Relaxed structures from a DFT study of these cases:
- atomic N on the stepped Ir(211) surface; 1.4 N atoms/nm²
- subsurface interstitial N under the stepped Ir(211) surface; 1.4 N atoms/nm²
- inward diffusion of N at the stepped Ir(211) surface; 1.4 N atoms/nm²
- outward diffusion of N at the stepped Ir(211) surface; 1.4 N atoms/nm²
- the transition state for diffusion of N into the stepped Ir(211) surface; 1.4 N atoms/nm²

They can include metastable forms, forms that only their symmetry keeps from distorting, and reference structures, such as a clean host or a free molecule. Many lattices were held, and may come from another functional. Learned potentials proposed many of the starting structures, and made any amorphous part.

A slab (56 Ir and 1 N atoms), relaxed in rev-vdW-DF2 with the first 16 atoms held:
57
Lattice="8.6346 0 0 -1.7269 8.4602 0 0 0 23.7" pbc="T T F"
Ir 4.317 1.762 5.5
Ir 6.044 3.878 5.5
Ir -0.864 5.993 5.5
Ir 0.864 8.108 5.5
Ir 6.908 1.41 6.288
Ir 0 3.525 6.288
Ir 1.727 5.64 6.288
Ir 3.454 7.755 6.288
Ir 0.864 1.058 7.076
Ir 2.59 3.173 7.076
Ir 4.317 5.288 7.076
Ir 6.044 7.403 7.076
Ir 3.454 0.705 7.865
Ir 5.181 2.82 7.865
Ir 6.908 4.935 7.865
Ir 0 7.05 7.865
Ir 6.066 0.339 8.624
Ir 7.79 2.452 8.622
Ir 0.881 4.564 8.624
Ir 2.611 6.681 8.618
Ir 1.739 2.104 9.428
Ir 3.468 4.219 9.434
Ir 5.194 6.333 9.434
Ir -1.714 8.45 9.428
Ir 4.324 1.755 10.204
Ir 6.054 3.869 10.205
Ir -0.855 5.986 10.204
Ir 0.871 8.101 10.211
Ir 6.91 1.401 10.977
Ir 0.009 3.524 10.977
Ir 1.743 5.635 10.97
Ir 3.462 7.741 10.97
Ir 0.875 1.048 11.778
Ir 2.593 3.172 11.788
Ir 4.32 5.285 11.793
Ir 6.045 7.4 11.789
Ir 3.454 0.71 12.533
Ir -0.005 7.049 12.532
Ir 5.183 2.827 12.565
Ir 6.901 4.931 12.565
Ir 6.075 0.349 13.331
Ir 7.81 2.435 13.289
Ir 0.873 4.553 13.331
Ir 2.612 6.68 13.325
Ir 0.016 0 14.188
Ir 1.73 2.098 14.187
Ir 3.469 4.215 14.203
Ir 5.199 6.333 14.204
Ir 4.27 1.737 14.844
Ir -0.848 6.043 14.844
Ir 5.999 3.914 14.915
Ir 0.879 8.095 14.864
Ir 6.865 1.336 15.628
Ir 0.063 3.582 15.628
Ir 1.675 5.684 15.576
Ir 3.399 7.797 15.576
N 7.004 3.093 16.435

A slab (56 Ir and 1 N atoms), relaxed in rev-vdW-DF2 with the first 16 atoms held:
57
Lattice="8.6346 0 0 -1.7269 8.4602 0 0 0 23.7" pbc="T T F"
Ir 4.317 1.762 5.5
Ir 6.044 3.878 5.5
Ir -0.864 5.993 5.5
Ir 0.864 8.108 5.5
Ir 6.908 1.41 6.288
Ir 0 3.525 6.288
Ir 1.727 5.64 6.288
Ir 3.454 7.755 6.288
Ir 0.864 1.058 7.076
Ir 2.59 3.173 7.076
Ir 4.317 5.288 7.076
Ir 6.044 7.403 7.076
Ir 3.454 0.705 7.865
Ir 5.181 2.82 7.865
Ir 6.908 4.935 7.865
Ir 0 7.05 7.865
Ir 6.066 0.342 8.629
Ir 7.792 2.451 8.622
Ir 0.878 4.563 8.629
Ir 2.61 6.681 8.62
Ir 1.738 2.107 9.433
Ir 3.468 4.219 9.432
Ir 5.195 6.333 9.432
Ir -1.717 8.45 9.433
Ir 4.326 1.755 10.205
Ir 6.056 3.868 10.202
Ir -0.854 5.986 10.205
Ir 0.869 8.103 10.209
Ir 6.911 1.399 10.987
Ir 0.011 3.524 10.987
Ir 1.74 5.643 10.964
Ir 3.454 7.742 10.964
Ir 0.869 1.053 11.79
Ir 2.592 3.178 11.786
Ir 4.32 5.286 11.791
Ir 6.04 7.4 11.786
Ir 3.452 0.709 12.546
Ir 5.18 2.823 12.547
Ir 6.905 4.935 12.547
Ir -0.004 7.051 12.546
Ir 6.074 0.347 13.347
Ir 7.801 2.443 13.317
Ir 0.875 4.554 13.348
Ir 2.619 6.674 13.331
Ir 1.744 2.103 14.169
Ir 3.475 4.209 14.204
Ir 5.205 6.329 14.204
Ir -1.712 8.446 14.169
Ir 6.028 3.891 14.84
Ir 4.318 1.76 14.854
Ir -0.861 5.992 14.854
Ir 0.877 8.096 14.863
Ir 1.669 5.682 15.573
Ir 3.401 7.803 15.573
Ir 6.843 1.337 15.694
Ir 0.058 3.603 15.694
N 7.945 2.325 16.799

A slab (56 Ir and 1 N atoms), relaxed in rev-vdW-DF2 with the first 16 atoms held:
57
Lattice="8.6346 0 0 -1.7269 8.4602 0 0 0 23.7" pbc="T T F"
Ir 4.317 1.762 5.5
Ir 6.044 3.878 5.5
Ir -0.864 5.993 5.5
Ir 0.864 8.108 5.5
Ir 6.908 1.41 6.288
Ir 0 3.525 6.288
Ir 1.727 5.64 6.288
Ir 3.454 7.755 6.288
Ir 0.864 1.058 7.076
Ir 2.59 3.173 7.076
Ir 4.317 5.288 7.076
Ir 6.044 7.403 7.076
Ir 3.454 0.705 7.865
Ir 5.181 2.82 7.865
Ir 6.908 4.935 7.865
Ir 0 7.05 7.865
Ir 6.065 0.338 8.625
Ir 7.785 2.456 8.629
Ir 0.882 4.565 8.625
Ir 2.608 6.683 8.624
Ir 1.739 2.113 9.411
Ir 3.455 4.227 9.43
Ir 5.184 6.345 9.43
Ir -1.722 8.448 9.411
Ir 4.318 1.76 10.209
Ir 6.048 3.875 10.214
Ir -0.861 5.993 10.209
Ir 0.873 8.1 10.199
Ir 6.9 1.401 10.984
Ir 0.007 3.535 10.984
Ir 1.734 5.633 10.996
Ir 3.462 7.75 10.996
Ir 0.929 1.004 11.712
Ir 2.586 3.158 11.776
Ir 4.313 5.291 11.792
Ir 6.058 7.411 11.776
Ir 5.15 2.828 12.544
Ir 6.893 4.964 12.544
Ir 3.459 0.707 12.566
Ir -0.001 7.045 12.566
Ir 6.084 0.318 13.343
Ir 7.678 2.544 13.342
Ir 0.905 4.551 13.343
Ir 2.612 6.68 13.341
N 0.551 1.313 13.603
Ir 3.479 4.212 14.211
Ir 5.204 6.324 14.211
Ir 1.852 2.209 14.714
Ir 6.84 8.318 14.713
Ir 4.371 1.771 14.904
Ir 6.042 3.879 14.879
Ir -0.861 5.938 14.904
Ir 0.897 8.08 14.93
Ir 1.682 5.67 15.595
Ir 3.415 7.793 15.595
Ir 6.83 1.461 15.671
Ir -0.066 3.59 15.671

A slab (56 Ir and 1 N atoms), relaxed in rev-vdW-DF2 with the first 16 atoms held:
57
Lattice="8.6346 0 0 -1.7269 8.4602 0 0 0 23.7" pbc="T T F"
Ir 4.317 1.762 5.5
Ir 6.044 3.878 5.5
Ir -0.864 5.993 5.5
Ir 0.864 8.108 5.5
Ir 6.908 1.41 6.288
Ir 0 3.525 6.288
Ir 1.727 5.64 6.288
Ir 3.454 7.755 6.288
Ir 0.864 1.058 7.076
Ir 2.59 3.173 7.076
Ir 4.317 5.288 7.076
Ir 6.044 7.403 7.076
Ir 3.454 0.705 7.865
Ir 5.181 2.82 7.865
Ir 6.908 4.935 7.865
Ir 0 7.05 7.865
Ir 6.062 0.339 8.624
Ir 7.795 2.459 8.622
Ir 0.884 4.566 8.635
Ir 2.603 6.676 8.622
Ir 0.006 0.003 9.422
Ir 1.741 2.114 9.441
Ir 3.458 4.217 9.441
Ir 5.179 6.339 9.422
Ir 4.324 1.757 10.186
Ir 6.05 3.879 10.193
Ir -0.868 5.996 10.203
Ir 0.863 8.102 10.193
Ir 6.927 1.407 10.982
Ir 0.01 3.523 11
Ir 1.73 5.631 11
Ir 3.461 7.737 10.982
Ir 0.878 1.058 11.783
Ir 4.32 5.274 11.782
Ir 6.034 7.411 11.776
Ir 2.628 3.143 11.892
Ir 3.469 0.658 12.498
Ir 5.231 2.815 12.498
Ir 6.882 4.953 12.536
Ir -0.023 7.072 12.536
Ir 6.051 0.347 13.304
Ir 7.794 2.47 13.343
Ir 0.813 4.624 13.341
Ir 2.593 6.675 13.344
N 2.81 2.998 13.906
Ir 8.598 0.006 14.198
Ir 5.168 6.379 14.198
Ir 4.233 1.833 14.836
Ir 1.459 2.024 14.879
Ir 6.035 3.95 14.868
Ir 3.492 4.511 14.885
Ir -0.918 6.037 14.863
Ir 0.791 8.104 14.868
Ir 6.758 1.501 15.563
Ir 3.335 7.884 15.563
Ir -0.182 3.687 15.709
Ir 1.533 5.788 15.709

A slab (56 Ir and 1 N atoms), relaxed in rev-vdW-DF2 with the first 16 atoms held:
57
Lattice="8.6346 0 0 -1.7269 8.4602 0 0 0 23.7" pbc="T T F"
Ir 4.317 1.762 5.5
Ir 6.044 3.878 5.5
Ir -0.864 5.993 5.5
Ir 0.864 8.108 5.5
Ir 6.908 1.41 6.288
Ir 0 3.525 6.288
Ir 1.727 5.64 6.288
Ir 3.454 7.755 6.288
Ir 0.864 1.058 7.076
Ir 2.59 3.173 7.076
Ir 4.317 5.288 7.076
Ir 6.044 7.403 7.076
Ir 3.454 0.705 7.865
Ir 5.181 2.82 7.865
Ir 6.908 4.935 7.865
Ir 0 7.05 7.865
Ir 6.068 0.338 8.619
Ir 7.789 2.453 8.625
Ir 0.882 4.563 8.619
Ir 2.61 6.681 8.621
Ir 1.734 2.107 9.431
Ir 3.463 4.219 9.427
Ir 5.193 6.338 9.428
Ir -1.718 8.455 9.431
Ir 4.323 1.753 10.2
Ir 6.053 3.871 10.197
Ir -0.853 5.989 10.2
Ir 0.864 8.108 10.21
Ir 6.91 1.41 10.987
Ir 0.001 3.523 10.987
Ir 1.733 5.636 10.973
Ir 3.459 7.75 10.973
Ir 4.299 5.303 11.74
Ir 0.883 1.042 11.791
Ir 2.585 3.159 11.776
Ir 6.056 7.41 11.776
Ir 3.468 0.716 12.541
Ir -0.008 7.034 12.541
Ir 5.194 2.821 12.573
Ir 6.91 4.922 12.573
Ir 6.081 0.329 13.332
Ir 7.831 2.418 13.321
Ir 0.894 4.551 13.332
Ir 2.599 6.691 13.315
N 5.471 4.345 14.115
Ir 1.747 2.092 14.204
Ir 3.435 4.19 14.246
Ir 5.215 6.37 14.245
Ir -1.701 8.444 14.204
Ir 4.317 1.702 14.909
Ir -0.804 6.004 14.91
Ir 0.867 8.104 14.876
Ir 6.84 1.442 15.572
Ir -0.042 3.583 15.572
Ir 1.714 5.673 15.582
Ir 3.418 7.761 15.582
Ir 6.079 3.855 15.813

A slab (56 Ir and 1 N atoms), relaxed in rev-vdW-DF2 with the first 16 atoms held:
57
Lattice="8.6346 0 0 -1.7269 8.4602 0 0 0 23.7" pbc="T T F"
Ir 4.317 1.762 5.5
Ir 6.044 3.878 5.5
Ir -0.864 5.993 5.5
Ir 0.864 8.108 5.5
Ir 6.908 1.41 6.288
Ir 0 3.525 6.288
Ir 1.727 5.64 6.288
Ir 3.454 7.755 6.288
Ir 0.864 1.058 7.076
Ir 2.59 3.173 7.076
Ir 4.317 5.288 7.076
Ir 6.044 7.403 7.076
Ir 3.454 0.705 7.865
Ir 5.181 2.82 7.865
Ir 6.908 4.935 7.865
Ir 0 7.05 7.865
Ir 6.038 0.34 8.63
Ir 7.783 2.457 8.636
Ir 0.874 4.591 8.63
Ir 2.635 6.662 8.615
Ir 1.789 2.268 9.365
Ir 6.77 8.369 9.365
Ir 3.488 4.231 9.455
Ir 5.187 6.311 9.455
Ir 4.342 1.753 10.231
Ir 6.061 3.864 10.228
Ir -0.849 5.97 10.231
Ir 1.043 7.961 10.244
N 1.275 0.721 10.384
Ir 6.929 1.398 11.035
Ir 0.016 3.506 11.035
Ir 1.758 5.586 11.037
Ir 3.513 7.735 11.037
Ir 2.612 3.145 11.841
Ir 4.336 5.272 11.838
Ir 6.076 7.388 11.841
Ir 0.825 1.09 12.214
Ir 3.473 0.69 12.599
Ir 5.171 2.82 12.587
Ir 6.906 4.945 12.587
Ir 0.019 7.035 12.599
Ir 6.089 0.32 13.379
Ir 7.72 2.509 13.417
Ir 0.904 4.546 13.379
Ir 2.628 6.667 13.377
Ir 3.472 4.217 14.264
Ir 5.197 6.33 14.264
Ir 1.765 2.136 14.426
Ir 6.895 8.418 14.426
Ir 4.324 1.768 14.925
Ir 6.032 3.888 14.941
Ir -0.868 5.985 14.925
Ir 0.87 8.103 14.92
Ir 6.832 1.457 15.649
Ir -0.061 3.59 15.65
Ir 1.673 5.689 15.628
Ir 3.396 7.798 15.628

A slab (56 Ir and 1 N atoms), relaxed in rev-vdW-DF2 with the first 16 atoms held:
57
Lattice="8.6346 0 0 -1.7269 8.4602 0 0 0 23.7" pbc="T T F"
Ir 4.317 1.762 5.5
Ir 6.044 3.878 5.5
Ir -0.864 5.993 5.5
Ir 0.864 8.108 5.5
Ir 6.908 1.41 6.288
Ir 0 3.525 6.288
Ir 1.727 5.64 6.288
Ir 3.454 7.755 6.288
Ir 0.864 1.058 7.076
Ir 2.59 3.173 7.076
Ir 4.317 5.288 7.076
Ir 6.044 7.403 7.076
Ir 3.454 0.705 7.865
Ir 5.181 2.82 7.865
Ir 6.908 4.935 7.865
Ir 0 7.05 7.865
Ir 6.046 0.347 8.633
Ir 7.777 2.467 8.633
Ir 0.88 4.565 8.64
Ir 2.611 6.685 8.64
Ir -1.672 8.416 9.246
Ir 3.455 4.229 9.449
Ir 1.721 2.115 9.463
Ir 5.179 6.351 9.463
Ir 4.28 1.764 10.209
Ir 6.036 3.914 10.209
Ir -0.859 5.985 10.233
Ir 0.872 8.105 10.233
Ir 6.744 1.544 11.013
Ir 0.015 3.517 11.026
Ir 1.734 5.634 11.02
Ir 3.465 7.742 11.026
N 8.235 0.326 11.069
Ir 2.617 3.192 11.836
Ir 4.304 5.257 11.836
Ir 1.051 1.145 12.017
Ir 5.996 7.201 12.017
Ir 3.513 0.692 12.597
Ir 5.154 2.842 12.615
Ir 6.932 4.879 12.597
Ir 0.011 7.041 12.602
Ir 6.083 0.329 13.392
Ir 7.802 2.434 13.392
Ir 0.899 4.553 13.377
Ir 2.625 6.668 13.377
Ir 3.463 4.222 14.287
Ir -1.701 8.438 14.318
Ir 1.78 2.121 14.368
Ir 5.185 6.291 14.367
Ir 4.335 1.762 14.932
Ir 6.049 3.86 14.932
Ir -0.857 5.98 14.919
Ir 0.877 8.103 14.919
Ir 6.866 1.444 15.64
Ir -0.048 3.576 15.637
Ir 1.67 5.686 15.639
Ir 3.395 7.791 15.636

A slab (56 Ir and 1 N atoms), relaxed in rev-vdW-DF2 with the first 16 atoms held:
57
Lattice="8.6346 0 0 -1.7269 8.4602 0 0 0 23.7" pbc="T T F"
Ir 4.317 1.762 5.5
Ir 6.044 3.878 5.5
Ir -0.864 5.993 5.5
Ir 0.864 8.108 5.5
Ir 6.908 1.41 6.288
Ir 0 3.525 6.288
Ir 1.727 5.64 6.288
Ir 3.454 7.755 6.288
Ir 0.864 1.058 7.076
Ir 2.59 3.173 7.076
Ir 4.317 5.288 7.076
Ir 6.044 7.403 7.076
Ir 3.454 0.705 7.865
Ir 5.181 2.82 7.865
Ir 6.908 4.935 7.865
Ir 0 7.05 7.865
Ir 6.053 0.345 8.628
Ir 7.807 2.465 8.601
Ir 0.899 4.554 8.627
Ir 2.6 6.663 8.601
Ir 1.739 2.099 9.442
Ir 3.472 4.221 9.442
Ir 5.194 6.344 9.433
Ir -1.723 8.448 9.433
Ir 4.325 1.756 10.218
Ir 6.039 3.903 10.21
Ir -0.83 5.965 10.191
Ir 0.838 8.108 10.21
Ir 6.977 1.591 10.906
Ir 3.291 7.652 10.906
Ir 0.043 3.531 11.009
Ir 1.73 5.596 11.009
Ir 0.877 1.041 11.825
Ir 2.608 3.158 11.812
Ir 4.336 5.277 11.825
Ir 6.237 7.246 11.83
N 4.759 8.452 11.853
Ir 3.462 0.712 12.596
Ir 5.176 2.811 12.596
Ir 6.925 4.881 12.592
Ir 0.057 7.044 12.592
Ir 0.908 4.546 13.345
Ir 7.811 2.429 13.385
Ir 2.636 6.666 13.385
Ir 6 0.389 13.672
Ir 1.742 2.101 14.244
Ir 3.471 4.218 14.243
Ir 5.215 6.313 14.274
Ir -1.688 8.433 14.274
Ir 6.062 3.872 14.916
Ir -0.85 5.982 14.898
Ir 0.873 8.092 14.917
Ir 4.286 1.788 14.991
Ir -0.023 3.584 15.631
Ir 1.665 5.651 15.631
Ir 6.897 1.512 15.728
Ir 3.352 7.745 15.728

A slab (56 Ir and 1 N atoms), relaxed in rev-vdW-DF2 with the first 16 atoms held:
57
Lattice="8.6346 0 0 -1.7269 8.4602 0 0 0 23.7" pbc="T T F"
Ir 4.317 1.762 5.5
Ir 6.044 3.878 5.5
Ir -0.864 5.993 5.5
Ir 0.864 8.108 5.5
Ir 6.908 1.41 6.288
Ir 0 3.525 6.288
Ir 1.727 5.64 6.288
Ir 3.454 7.755 6.288
Ir 0.864 1.058 7.076
Ir 2.59 3.173 7.076
Ir 4.317 5.288 7.076
Ir 6.044 7.403 7.076
Ir 3.454 0.705 7.865
Ir 5.181 2.82 7.865
Ir 6.908 4.935 7.865
Ir 0 7.05 7.865
Ir 6.065 0.335 8.622
Ir 7.792 2.451 8.622
Ir 0.884 4.567 8.624
Ir 2.61 6.681 8.624
Ir 1.738 2.108 9.429
Ir 3.466 4.22 9.432
Ir 5.19 6.336 9.429
Ir -1.716 8.451 9.426
Ir 4.322 1.753 10.203
Ir 6.055 3.875 10.203
Ir -0.855 5.988 10.206
Ir 0.87 8.1 10.206
Ir 6.918 1.401 10.978
Ir 0.006 3.521 10.979
Ir 1.736 5.633 10.978
Ir 3.459 7.75 10.98
Ir 0.873 1.05 11.776
Ir 2.598 3.169 11.797
Ir 4.322 5.281 11.797
Ir 6.053 7.394 11.776
Ir 5.191 2.812 12.519
Ir -0.007 7.056 12.547
Ir 3.453 0.726 12.557
Ir 6.887 4.932 12.557
Ir 6.068 0.341 13.318
Ir 7.787 2.447 13.318
Ir 0.891 4.567 13.323
Ir 2.611 6.674 13.323
Ir 1.697 2.085 14.177
Ir 3.432 4.247 14.218
Ir 5.204 6.38 14.178
Ir -1.705 8.442 14.191
Ir -0.868 5.994 14.868
Ir 0.861 8.111 14.868
Ir 4.309 1.689 14.957
Ir 6.114 3.9 14.956
Ir 6.921 1.4 15.578
Ir -0.027 3.572 15.577
Ir 1.643 5.708 15.59
Ir 3.402 7.771 15.578
N 4.397 3.46 15.781

A slab (56 Ir and 1 N atoms), relaxed in rev-vdW-DF2 with the first 16 atoms held:
57
Lattice="8.6346 0 0 -1.7269 8.4602 0 0 0 23.7" pbc="T T F"
Ir 4.317 1.762 5.5
Ir 6.044 3.878 5.5
Ir -0.864 5.993 5.5
Ir 0.864 8.108 5.5
Ir 6.908 1.41 6.288
Ir 0 3.525 6.288
Ir 1.727 5.64 6.288
Ir 3.454 7.755 6.288
Ir 0.864 1.058 7.076
Ir 2.59 3.173 7.076
Ir 4.317 5.288 7.076
Ir 6.044 7.403 7.076
Ir 3.454 0.705 7.865
Ir 5.181 2.82 7.865
Ir 6.908 4.935 7.865
Ir 0 7.05 7.865
Ir 6.063 0.336 8.615
Ir 7.79 2.456 8.63
Ir 0.878 4.566 8.63
Ir 2.61 6.683 8.614
Ir 1.735 2.108 9.43
Ir 3.464 4.222 9.43
Ir 5.196 6.332 9.427
Ir -1.717 8.451 9.431
Ir 4.323 1.755 10.201
Ir 6.052 3.871 10.209
Ir -0.856 5.986 10.21
Ir 0.871 8.104 10.201
Ir 6.908 1.397 10.968
Ir 0.003 3.522 10.982
Ir 1.739 5.643 10.965
Ir 3.47 7.742 10.972
Ir 0.864 1.047 11.774
Ir 2.6 3.172 11.772
Ir 4.318 5.287 11.789
Ir 6.044 7.4 11.79
Ir 3.458 0.701 12.525
Ir 5.185 2.829 12.548
Ir -0.008 7.043 12.548
Ir 6.888 4.95 12.575
Ir 6.079 0.34 13.321
Ir 2.607 6.662 13.323
Ir 7.758 2.437 13.363
Ir 0.891 4.598 13.361
Ir 1.825 2.035 14.187
Ir 3.473 4.243 14.211
Ir 5.173 6.349 14.209
Ir 6.896 8.437 14.216
N 0.381 3.212 14.742
Ir 4.313 1.751 14.852
Ir 5.987 3.895 14.898
Ir -0.893 6.05 14.896
Ir 0.874 8.118 14.85
Ir 6.791 1.438 15.636
Ir 1.664 5.748 15.636
Ir 3.39 7.804 15.582
Ir -0.438 3.889 16.265

A slab (56 Ir and 1 N atoms), relaxed in rev-vdW-DF2 with the first 16 atoms held:
57
Lattice="8.6346 0 0 -1.7269 8.4602 0 0 0 23.7" pbc="T T F"
Ir 4.317 1.762 5.5
Ir 6.044 3.878 5.5
Ir -0.864 5.993 5.5
Ir 0.864 8.108 5.5
Ir 6.908 1.41 6.288
Ir 0 3.525 6.288
Ir 1.727 5.64 6.288
Ir 3.454 7.755 6.288
Ir 0.864 1.058 7.076
Ir 2.59 3.173 7.076
Ir 4.317 5.288 7.076
Ir 6.044 7.403 7.076
Ir 3.454 0.705 7.865
Ir 5.181 2.82 7.865
Ir 6.908 4.935 7.865
Ir 0 7.05 7.865
Ir 6.063 0.335 8.621
Ir 7.793 2.451 8.627
Ir 0.882 4.566 8.619
Ir 2.607 6.682 8.626
Ir 1.737 2.101 9.43
Ir 3.464 4.219 9.429
Ir 5.193 6.338 9.434
Ir -1.712 8.448 9.428
Ir 4.326 1.753 10.208
Ir 6.055 3.87 10.2
Ir -0.852 5.987 10.2
Ir 0.871 8.106 10.209
Ir 6.92 1.397 10.973
Ir 0.006 3.513 10.979
Ir 1.736 5.643 10.976
Ir 3.461 7.756 10.981
Ir 0.871 1.064 11.809
Ir 2.6 3.165 11.771
Ir 4.327 5.294 11.774
Ir 6.055 7.408 11.792
Ir 5.182 2.819 12.539
Ir 6.914 4.942 12.539
Ir 0 7.054 12.549
Ir 3.426 0.724 12.573
Ir 6.078 0.321 13.329
Ir 7.783 2.456 13.321
Ir 0.886 4.565 13.278
Ir 2.606 6.68 13.336
Ir 3.511 4.243 14.086
Ir 0.054 0.003 14.22
Ir 5.224 6.343 14.209
Ir 1.814 2.182 14.379
Ir 6.014 3.897 14.847
Ir 4.378 1.727 14.873
Ir -0.885 6.001 14.852
Ir 0.873 8.075 14.875
Ir 6.863 1.462 15.565
Ir -0.132 3.496 15.634
Ir 1.782 5.566 15.608
Ir 3.404 7.76 15.573
N 1.742 3.603 15.982

A slab (56 Ir and 1 N atoms), relaxed in rev-vdW-DF2 with the first 16 atoms held:
57
Lattice="8.6346 0 0 -1.7269 8.4602 0 0 0 23.7" pbc="T T F"
Ir 4.317 1.762 5.5
Ir 6.044 3.878 5.5
Ir -0.864 5.993 5.5
Ir 0.864 8.108 5.5
Ir 6.908 1.41 6.288
Ir 0 3.525 6.288
Ir 1.727 5.64 6.288
Ir 3.454 7.755 6.288
Ir 0.864 1.058 7.076
Ir 2.59 3.173 7.076
Ir 4.317 5.288 7.076
Ir 6.044 7.403 7.076
Ir 3.454 0.705 7.865
Ir 5.181 2.82 7.865
Ir 6.908 4.935 7.865
Ir 0 7.05 7.865
Ir 6.058 0.337 8.633
Ir 7.77 2.431 8.592
Ir 0.899 4.591 8.592
Ir 2.608 6.687 8.633
Ir 1.767 2.082 9.419
Ir 3.458 4.226 9.445
Ir 5.187 6.34 9.44
Ir -1.722 8.457 9.445
Ir 4.325 1.764 10.217
Ir 6.04 3.882 10.213
Ir -0.869 5.995 10.214
Ir 0.863 8.099 10.217
Ir 0.062 3.475 10.763
Ir 6.898 1.412 11
Ir 1.722 5.649 11
Ir 3.451 7.757 11.005
Ir 0.863 1.056 11.821
Ir 2.591 3.173 11.821
Ir 4.28 5.293 11.796
Ir 6.032 7.438 11.796
Ir 3.442 0.714 12.571
Ir 5.17 2.827 12.584
N -0.4 3.853 12.578
Ir 6.736 5.075 12.608
Ir -0.009 7.058 12.585
Ir 6.043 0.314 13.361
Ir 2.629 6.706 13.361
Ir 7.744 2.265 13.536
Ir 1.057 4.651 13.538
Ir 1.761 2.088 14.256
Ir 3.517 4.211 14.253
Ir 5.172 6.353 14.266
Ir -1.694 8.402 14.252
Ir 4.317 1.761 14.905
Ir 6.073 3.859 14.946
Ir -0.839 5.968 14.947
Ir 0.865 8.108 14.905
Ir 6.803 1.393 15.708
Ir -0.03 3.549 15.674
Ir 1.725 5.748 15.71
Ir 3.382 7.816 15.665

A slab (56 Ir and 1 N atoms), relaxed in rev-vdW-DF2 with the first 16 atoms held:
57
Lattice="8.6346 0 0 -1.7269 8.4602 0 0 0 23.7" pbc="T T F"
Ir 4.317 1.762 5.5
Ir 6.044 3.878 5.5
Ir -0.864 5.993 5.5
Ir 0.864 8.108 5.5
Ir 6.908 1.41 6.288
Ir 0 3.525 6.288
Ir 1.727 5.64 6.288
Ir 3.454 7.755 6.288
Ir 0.864 1.058 7.076
Ir 2.59 3.173 7.076
Ir 4.317 5.288 7.076
Ir 6.044 7.403 7.076
Ir 3.454 0.705 7.865
Ir 5.181 2.82 7.865
Ir 6.908 4.935 7.865
Ir 0 7.05 7.865
Ir 6.064 0.335 8.626
Ir 7.787 2.451 8.622
Ir 0.883 4.571 8.622
Ir 2.612 6.682 8.626
Ir 1.739 2.105 9.415
Ir 3.465 4.224 9.427
Ir 5.188 6.339 9.436
Ir -1.718 8.45 9.427
Ir 4.322 1.763 10.21
Ir 6.047 3.872 10.207
Ir -0.857 5.991 10.207
Ir 0.864 8.103 10.21
Ir -0.017 3.539 10.945
Ir 6.904 1.396 10.971
Ir 1.74 5.646 10.972
Ir 3.474 7.739 10.988
Ir 0.882 1.047 11.81
Ir 2.606 3.157 11.81
Ir 4.32 5.266 11.796
Ir 6.067 7.405 11.795
Ir 3.497 0.671 12.539
Ir 6.888 4.952 12.543
Ir 5.183 2.809 12.565
Ir 0.012 7.052 12.565
Ir 6.08 0.33 13.337
Ir 7.78 2.448 13.327
N 1.276 2.484 13.283
Ir 0.885 4.579 13.327
Ir 2.62 6.668 13.337
Ir 5.204 6.328 14.216
Ir 3.493 4.212 14.278
Ir -1.7 8.428 14.277
Ir 4.371 1.755 14.904
Ir 6.057 3.871 14.864
Ir -0.853 5.983 14.863
Ir 0.882 8.059 14.904
Ir 1.81 2.049 15.063
Ir 6.881 1.431 15.609
Ir 1.702 5.663 15.609
Ir 3.437 7.77 15.589
Ir -0.091 3.601 15.7
